Relaxed structures: amorphous Al52Nb29Hf14Si5 oxide

A learned potential made each cell by melting and quenching, and DFT then relaxed it at 0 K.

A cell of the glass, with its volume free (Al18Hf5Nb10O66Si2), relaxed in r2SCAN+rVV10:
101
Lattice="10.6751 0 0 0 10.6751 0 0 0 10.6751" pbc="T T T"
O 1.352 3.096 0.121
Hf 10.574 10.189 0.1
Hf 6.498 5.338 0.301
O 6.998 3.497 0.644
Hf 3.542 3.27 0.692
O 5.26 6.986 0.681
O 4.619 9.974 0.869
Al 8.716 7.892 1.203
O 4.721 4.742 1.323
O 0.433 0.992 1.431
O 7.374 0.984 1.369
O 9.582 3.798 1.527
O 8.068 6.149 1.52
Al 5.498 8.543 1.456
O 9.334 9.615 1.529
O 4.986 1.997 1.565
Si 6.606 2.35 1.7
O 7.194 8.696 1.84
O 1.268 9.239 1.795
Nb 0.485 2.958 1.92
O 10.351 7.146 1.89
O 2.393 6.723 1.986
Al 4.13 6.283 2.152
Al 4.447 0.44 2.264
O 2.413 3.497 2.316
Si 1.169 7.7 2.346
Al 7.844 10.309 2.307
O 2.861 0.769 2.738
Al 1.322 0.073 2.761
Nb 9.406 5.357 2.867
O 4.726 7.868 2.936
O 0.543 4.801 3.089
O 6.657 2.846 3.206
O 5.657 10.29 3.283
O 0.335 2.201 3.654
O 4.018 5.28 3.727
O 8.626 0.297 3.766
Al 2.377 4.494 3.811
O 1.189 7.906 4.036
O 8.607 4.309 4.123
O 9.013 6.887 4.154
O 0.777 10.563 4.459
Nb 5.155 8.882 4.625
Al 7.199 3.373 4.707
O 2.525 3.078 5.025
O 3.629 9.879 4.954
O 6.32 7.03 5.061
O 1.786 5.489 5.204
O 7.151 9.318 5.163
Al 4.891 5.728 5.251
Al 2.243 7.147 5.312
Al 0.518 9.066 5.301
Nb 1.065 1.842 5.402
O 3.947 7.292 5.36
Nb 8.421 0.181 5.557
O 7.402 1.837 5.639
Nb 8.094 7.541 5.606
O 6.202 4.472 5.695
O 9.502 9.054 5.735
O 0.416 3.282 6.297
Al 2.076 4.239 6.473
O 2.179 0.745 6.624
O 9.936 0.964 6.64
O 1.51 8.22 6.552
Al 3.817 10.499 6.642
O 3.868 4.922 6.691
O 5.14 9.27 6.694
O 4.728 1.415 6.799
O 8.247 6.069 6.828
O 7.527 0.065 7.484
Nb 6.376 1.583 7.632
Hf 6.782 4.954 7.683
O 1.665 5.506 7.801
O 5.453 6.621 7.805
O 10.111 7.455 7.815
O 7.585 8.269 7.775
O 7.41 3.114 7.943
O 2.25 3.21 8.046
Al 5.772 8.328 7.98
Al 9.871 1.411 8.414
Nb 3.79 5.624 8.494
Nb 1.114 7.434 8.536
O 3.614 10.335 8.492
Hf 2.429 1.309 8.63
Al 8.633 7.091 8.664
O 10.157 3.146 8.838
O 3.146 7.349 8.777
Al 7.785 9.654 9.049
O 0.67 0.772 9.229
O 5.358 4.628 9.237
Nb 0.906 4.261 9.292
O 5.948 1.198 9.356
O 7.736 5.758 9.356
O 6.024 9.323 9.437
O 9.019 0.202 9.499
O 0.333 5.977 9.791
O 0.932 8.771 9.775
Al 4.751 10.648 9.891
O 2.905 4.78 10.002
O 8.678 8.262 10.073
O 3.555 1.515 10.239

A cell of the glass, with its volume free (Al18Hf5Nb10O66Si2), relaxed in r2SCAN+rVV10:
101
Lattice="10.8859 0 0 0 10.8859 0 0 0 10.8859" pbc="T T T"
O 3.311 9.662 0.044
Al 10.646 1.842 0.13
O 8.663 4.113 0.213
O 7.989 1.036 0.311
O 6.173 4.3 0.539
Al 10.678 9.48 0.517
Al 7.601 8.206 0.569
O 8.952 9.325 0.593
O 2.473 7.099 0.675
O 0.275 0.311 0.845
O 3.15 4.512 0.755
O 6.542 6.758 0.995
O 0.154 5.448 1.149
Al 1.904 5.611 1.336
O 4.5 2.519 1.401
O 9.749 2.372 1.66
Nb 9.71 4.369 1.845
Nb 3.858 9.809 1.784
Al 8.224 1.364 2.009
O 5.295 0.027 2.131
Al 6.61 4.114 2.257
O 0.258 9.155 2.256
O 6.876 2.413 2.45
Al 3.614 3.795 2.416
O 4.381 8.148 2.432
O 7.221 8.573 2.396
Al 0.816 10.841 2.535
O 8.097 5.052 2.565
Al 5.92 7.36 2.58
O 2.528 10.663 2.723
Al 5.267 1.627 2.847
O 2.351 4.988 3.019
O 8.138 0.081 3.145
O 5.137 4.584 3.115
O 10.807 3.952 3.403
O 3.649 2.347 3.545
Si 7.84 9.478 3.652
O 0.114 0.838 3.824
O 0.24 6.694 3.77
Al 10.759 8.407 3.803
O 9.136 8.743 4.24
O 5.809 6.788 4.273
O 8.564 2.762 4.515
Nb 1.12 5.338 4.599
O 5.696 1.568 4.678
O 6.59 9.343 4.745
Hf 10.592 2.456 4.758
Al 5.187 5.185 4.845
O 1.176 8.987 4.86
O 1.668 3.018 5.257
Nb 3.449 2.268 5.445
O 3.85 4.203 5.58
O 6.486 4.205 5.599
Nb 7.272 2.12 5.655
Nb 5.541 8.185 5.83
O 2.59 0.536 5.861
O 10.72 4.752 5.86
O 2.158 6.159 5.905
O 3.846 8.856 5.919
O 8.312 0.752 6.244
Nb 1.974 9.726 6.313
O 5.023 6.169 6.555
O 10.315 2.422 6.791
O 4.541 2.103 6.991
O 0.134 10.146 7.027
O 7.723 6.188 7.132
Al 0.073 3.932 7.389
Hf 3.188 5.298 7.437
O 6.311 8.502 7.444
O 7.346 3.016 7.52
Nb 6.423 4.796 7.459
Hf 9.81 0.761 7.869
O 1.744 3.716 8.055
O 10.105 7.722 8.056
O 1.995 8.863 8.071
O 1.02 1.141 8.542
Al 4.668 1.308 8.545
O 10.083 4.901 8.539
Nb 9.014 6.374 8.523
O 4.724 10.529 8.485
O 4.778 4.562 8.573
Al 0.224 9.114 8.576
O 7.889 0.677 8.739
O 2.377 6.323 8.87
Al 5.582 9.144 8.951
Si 1.742 2.4 9.18
O 7.343 4.813 9.187
O 3.335 2.16 9.435
O 9.889 10.196 9.377
O 9.755 2.15 9.503
O 4.514 7.846 9.454
O 5.789 2.144 9.651
Hf 7.772 2.554 9.66
Nb 2.706 7.917 9.914
O 0.772 8.62 10.233
O 6.847 9.27 10.189
Al 8.223 10.466 10.151
O 8.423 6.877 10.309
O 1.14 2.834 10.625
Hf 4.527 3.488 10.559
Al 7.386 5.473 10.877

A cell of the glass, with its volume free (Al18Hf5Nb10O64Si), relaxed in r2SCAN+rVV10:
98
Lattice="10.5096 0 0 0 10.5096 0 0 0 10.5096" pbc="T T T"
Nb 2.32 10.152 0.062
O 6.019 7.944 0.169
O 7.29 3.468 0.321
Al 0.267 3.334 0.417
O 3.828 6.279 0.367
Al 9.908 6.591 0.361
O 4.286 9.853 0.466
O 6.276 0.958 0.735
Al 4.294 8.074 0.745
Al 7.926 1.828 0.767
O 9.846 4.751 0.823
Al 8.072 4.875 1.005
O 9.676 1.946 1.181
O 1.095 6.582 1.191
O 6.394 5.757 1.33
Nb 4.7 5.011 1.496
O 1.223 10.458 1.475
O 1.342 2.83 1.943
O 8.806 6.817 1.911
Al 5.697 1.61 2.241
Al 0.425 1.321 2.26
O 4.656 3.061 2.286
O 2.934 4.925 2.479
O 3.884 7.823 2.462
O 7.376 2.027 2.557
O 7.892 4.565 2.845
Al 2.892 3.116 2.851
Nb 1.506 6.352 3.138
O 2.902 1.35 3.202
Nb 7.505 6.488 3.156
O 5.371 0.376 3.448
O 0.641 8.043 3.384
O 5.395 5.514 3.527
O 6.402 8.052 3.462
Al 7.846 3.105 3.838
O 10.5 0.733 3.852
O 0.36 5.266 4.03
O 8.792 9.155 4.118
Hf 4.51 7.361 4.248
Nb 3.593 0.208 4.447
Hf 6.911 9.908 4.521
O 2.653 6.721 4.58
Nb 0.056 9.314 4.645
O 3.538 3.544 4.69
O 2.175 9.598 4.694
O 8.075 1.084 4.839
O 9.236 3.268 4.841
Al 5.134 4.359 4.861
O 8.054 6.352 4.912
O 6.484 3.233 5.149
O 4.735 9.117 5.283
Al 9.85 1.565 5.425
Al 10.41 4.398 5.556
O 0.777 2.721 5.767
O 3.186 1.237 5.937
O 4.894 5.788 5.906
O 10.122 7.893 6.088
O 7.11 8.753 6.128
O 0.249 0.083 6.22
Al 7.157 1.839 6.175
Al 8.375 7.545 6.162
O 6.041 0.52 6.254
Nb 2.5 3.228 6.349
O 1.603 4.959 6.387
O 8.778 1.831 7.042
O 9.739 5.296 6.99
Al 5.56 9.417 7.043
O 1.952 8.394 7.155
Hf 2.098 10.324 7.255
Hf 0.959 6.708 7.356
O 3.788 4.009 7.598
O 5.079 7.775 7.695
Nb 4.547 6.064 7.779
O 7.964 7.02 7.795
O 2.204 2.118 7.952
O 4.091 10.199 8.021
O 7.823 3.708 8.312
Al 8.487 5.373 8.255
O 2.765 6.229 8.492
Si 8.868 2.374 8.594
O 6.663 9.597 8.63
O 5.397 2.253 8.728
O 5.96 5.307 8.683
O 1.293 10.41 9.076
O 10.216 2.948 9.218
Nb 3.24 3.029 9.328
O 0.42 6.635 9.299
Al 6.278 3.657 9.375
Hf 5.387 0.406 9.53
O 8.084 1.341 9.535
Nb 7.441 7.994 9.514
O 8.288 5.965 9.961
O 1.924 4.01 10.154
Al 2.092 6.549 10.177
O 3.304 1.41 10.272
O 8.973 8.374 10.346
O 4.695 3.932 10.394
O 2.595 8.275 10.382

A cell of the glass, with its volume free (Al18Hf5Nb10O66Si2), relaxed in r2SCAN+rVV10:
101
Lattice="10.7523 0 0 0 10.7523 0 0 0 10.7523" pbc="T T T"
O 8.668 6.145 0.141
O 1.646 1.51 0.244
Al 0.466 0.248 0.477
O 1.544 9.52 0.456
O 3.931 0.297 0.699
O 5.595 8.723 0.761
O 6.368 2.176 0.989
O 10.198 8.222 1.208
O 1.645 3.762 1.28
O 4.011 5.067 1.306
Al 3.336 3.371 1.494
O 7.297 4.682 1.836
Si 8.533 5.68 1.763
O 3.446 8.201 1.936
O 1.608 6.529 2.048
O 10.335 10.716 2.139
Hf 1.407 8.529 2.165
Al 7.219 3.012 2.312
Al 0.83 4.924 2.278
O 9.91 5.085 2.252
Al 3.67 0.526 2.429
O 7.478 9.608 2.37
O 8.79 2.269 2.491
O 8.263 7.078 2.628
Nb 5.664 8.727 2.568
Nb 9.074 8.78 2.735
O 3.518 2.237 2.786
Hf 3.435 6.171 3.041
O 5.383 6.855 3.145
O 2.21 10.367 3.078
O 4.879 10.28 3.189
Nb 9.985 1.388 3.572
O 0.688 2.434 3.677
O 1.898 4.737 3.668
O 0.107 8.304 3.746
O 6.421 2.895 3.878
O 4.167 4.451 4.186
Nb 2.616 3.16 4.613
O 8.891 9.46 4.573
O 6.206 8.524 4.731
Si 1.863 10.675 4.657
O 3.534 7.244 4.771
O 0.257 0.082 4.897
O 2.7 1.204 5.072
O 8.714 1.501 5.108
Al 5.386 6.992 5.099
Nb 5.753 3.796 5.33
O 9.441 4.734 5.295
O 6.312 5.534 5.442
O 1.968 9.253 5.492
Hf 10.584 8.88 5.749
Hf 7.364 9.527 5.956
O 1.683 3.553 6.113
O 4.13 3.064 6.23
Al 3.4 8.282 6.219
O 0.629 6.983 6.444
O 8.969 7.707 6.511
Nb 9.829 5.733 6.642
O 6.349 0.369 6.675
O 6.841 3.099 6.775
O 4.822 7.37 6.828
Nb 8.085 1.657 6.869
O 3.758 10.005 6.868
O 8.856 10.465 7.158
Al 2.847 3.465 7.445
O 6.842 8.606 7.569
O 0.465 9.739 7.635
O 9.464 2.378 7.783
O 0.395 4.922 7.816
O 2.491 7.988 7.789
Al 2.206 9.774 7.822
Al 5.047 10.715 7.867
O 3.282 5.132 7.964
O 8.572 5.756 8.156
Al 8.068 7.524 8.162
Nb 1.611 6.272 8.27
Al 5.43 7.783 8.456
Al 9.771 10.063 8.617
O 2.267 2.58 8.824
O 4.822 1.397 8.909
O 7.488 1.36 9.106
O 5.013 9.385 9.082
O 6.712 6.847 9.225
O 9.136 8.491 9.24
O 2.738 10.518 9.259
O 5.672 4.468 9.539
Al 9.147 2.275 9.558
Al 7.506 5.295 9.589
O 0.604 7.052 9.606
O 4.065 7.059 9.805
O 9.982 0.458 9.934
Al 3.178 1.374 9.949
O 7.834 3.583 9.858
Nb 6.144 2.506 9.956
O 2.072 5.014 10.004
Nb 3.945 5.233 10.087
Al 1.251 3.207 10.326
O 10.324 3.238 10.306
Al 9.875 7.418 10.442
O 3.995 2.933 10.683
Hf 3.733 9.219 10.69

A cell of the glass, with its volume free (Al18Hf4Nb10O64Si2), relaxed in r2SCAN+rVV10:
98
Lattice="10.459 0 0 0 10.459 0 0 0 10.459" pbc="T T T"
Hf 3.911 6.216 0.139
O 4.878 4.319 0.233
O 9.866 6.207 0.513
O 0.736 9.933 0.538
Nb 0.34 7.905 0.572
O 4.932 8.019 0.682
Nb 8.064 5.654 0.767
O 9.229 0.86 1.414
O 6.429 1.739 1.418
Al 5.345 3.213 1.57
O 1.864 7.201 1.56
O 0.936 3.57 1.721
O 9.627 8.589 2.003
O 7.318 6.856 2.081
O 4.066 5.997 2.176
Al 5.391 8.847 2.172
Al 0.076 10.406 2.311
O 6.997 9.682 2.352
O 3.916 9.812 2.37
Al 7.755 0.926 2.465
O 3.904 2.93 2.462
O 6.359 4.363 2.5
O 8.879 4.634 2.538
O 1.583 0.896 2.675
Al 8.084 8.316 2.833
Si 2.635 6.447 2.878
Al 0.113 4.639 3.236
O 1.875 5.105 3.32
Al 5.666 5.953 3.324
Hf 2.23 2.68 3.354
O 7.801 2.38 3.53
O 5.46 7.748 3.536
Si 7.682 4.094 3.616
O 0.834 9.267 3.623
Nb 2.694 9.849 3.727
O 9.192 0.356 3.78
O 0.206 3.045 4.028
O 2.814 7.648 3.96
O 10.233 5.95 4.434
O 7 5.399 4.479
O 3.186 1.104 4.552
O 4.406 5.657 4.614
O 8.453 8.482 4.558
Al 10.079 9.599 4.904
Nb 9.293 1.995 5.033
Al 4.325 7.561 5.067
O 8.448 3.818 5.184
O 3.919 9.408 5.215
O 6.446 10.325 5.166
O 5.237 2.674 5.324
O 0.443 0.717 5.513
O 2.421 3.226 5.48
Nb 4.913 0.777 5.622
Al 7.165 8.802 5.743
Hf 4.125 4.184 5.924
O 5.931 7.608 5.988
Nb 10.17 6.633 6.141
Al 7.462 4.898 6.241
O 10.419 8.447 6.167
Al 1.418 1.991 6.345
O 8.362 1.366 6.494
O 10.399 2.882 6.7
O 3.611 6.89 6.734
O 5.803 5.133 6.92
O 8.527 6.138 6.878
O 1.11 6.186 7.278
O 7.926 8.982 7.349
O 4.791 0.793 7.397
Al 5.24 6.846 7.442
O 2.096 9.163 7.4
O 2.268 1.314 7.701
O 7.473 3.68 7.787
Al 2.27 7.413 7.839
O 4.121 3.499 7.901
Hf 9.067 2.44 8.139
O 5.562 8.315 8.388
Al 3.77 1.767 8.675
O 0.005 0.708 8.781
Nb 5.796 4.093 8.839
Nb 1.664 10.144 8.849
O 5.158 5.922 9.009
Nb 7.398 8.613 9.057
O 0.809 8.188 9.247
O 3.251 7.717 9.322
O 5.418 2.198 9.443
O 10.225 3.497 9.441
O 8.138 1.247 9.523
O 3.462 10.452 9.556
Al 4.541 9.006 9.677
O 7.563 6.848 9.776
O 2.586 2.425 9.968
O 2.191 5.322 10.045
O 6.181 9.938 10.007
O 8.925 9.089 10.058
Al 9.512 0.284 10.236
Al 6.552 1.158 10.222
O 7.385 4.226 10.29
Nb 1.356 3.696 10.371

A cell of the glass, with its volume free (Al18Hf5Nb10O66Si2), relaxed in r2SCAN+rVV10:
101
Lattice="10.5468 0 0 0 10.5468 0 0 0 10.5468" pbc="T T T"
O 7.342 8.906 0.008
O 3.447 2.324 0.072
O 6.929 3.17 0.065
O 9.332 1.845 0.265
Al 5.233 2.152 0.352
Nb 6.076 5.197 0.352
O 1.594 7.405 0.549
Al 3.321 6.951 0.592
Hf 5.526 9.362 0.724
O 5.129 6.682 0.876
O 1.276 9.92 0.979
O 5.474 0.636 1.179
Al 8.262 2.922 1.219
Nb 0.764 5.038 1.194
O 1.207 3.192 1.325
O 9.39 4.294 1.313
O 8.523 7.023 1.318
Nb 0.205 0.981 1.378
O 3.678 8.618 1.439
Al 2.955 2.844 1.661
O 4.892 3.438 1.653
O 2.738 5.475 1.669
O 9.323 10.305 1.695
O 6.966 4.886 2.13
Nb 8.339 8.714 2.128
Al 8.67 5.556 2.307
O 2.704 1.077 2.399
O 6.556 8.943 2.539
O 0.087 6.113 2.594
O 7.789 2.366 2.805
Nb 2.834 9.611 2.876
Al 5.822 3.869 3.142
O 10.51 1.477 3.219
O 2.812 3.393 3.367
Al 3.021 5.131 3.456
O 1.178 9.614 3.64
O 9.212 8.168 3.659
O 4.726 5.208 3.815
O 4.223 10.492 3.941
Al 3.375 1.77 3.979
O 8.857 5.26 4.006
Al 8.758 1.706 4.152
O 5.04 2.421 4.177
O 3.389 8.241 4.258
O 1.998 6.052 4.531
Hf 10.362 6.698 4.575
Al 0.595 0.343 4.758
O 6.613 4.07 4.938
O 9.399 0.309 5.15
O 2.127 1.428 5.142
O 7.225 1.409 5.314
O 9.212 2.981 5.298
O 5.955 7.178 5.331
Nb 4.932 9.109 5.282
Si 6.073 2.522 5.423
Al 5.423 5.521 5.417
O 6.872 9.38 5.618
Nb 8.661 4.624 5.862
O 8.624 6.689 5.894
Al 2.506 7.165 5.863
O 0.814 7.815 5.946
O 10.54 5.105 6.175
Al 7.326 7.773 6.368
O 1.127 10.19 6.401
O 4.525 10.405 6.491
O 3.89 8.008 6.713
Al 2.123 0.988 6.844
O 4.504 5.199 6.801
Nb 8.04 0.179 6.863
O 5.462 2.551 6.88
O 7.414 4.628 7.262
O 2.158 6.115 7.365
O 8.591 8.764 7.4
O 0.987 2.101 7.645
Hf 0.174 8.867 7.604
O 8.153 1.995 7.923
O 6.615 10.501 7.875
O 9.724 0.187 8.021
Nb 0.589 5.291 8.047
O 6.477 7.572 8.031
O 3.226 1.139 8.169
O 10.047 6.825 8.226
Al 4.858 0.36 8.251
Al 3.623 5.206 8.298
Al 4.706 7.888 8.331
Hf 6.559 3.211 8.441
O 9.844 3.823 8.443
O 2.332 4.05 8.741
Nb 10.019 1.97 8.768
O 1.642 9.011 8.94
O 5.54 1.653 9.242
Al 2.394 2.313 9.219
O 3.751 6.741 9.324
Hf 8.224 7.648 9.316
O 4.72 9.389 9.304
O 5.072 4.458 9.392
O 7.458 5.818 9.889
O 0.979 1.476 10.017
O 0.504 5.412 10.022
O 9.946 8.658 9.983
Si 0.977 8.719 10.396
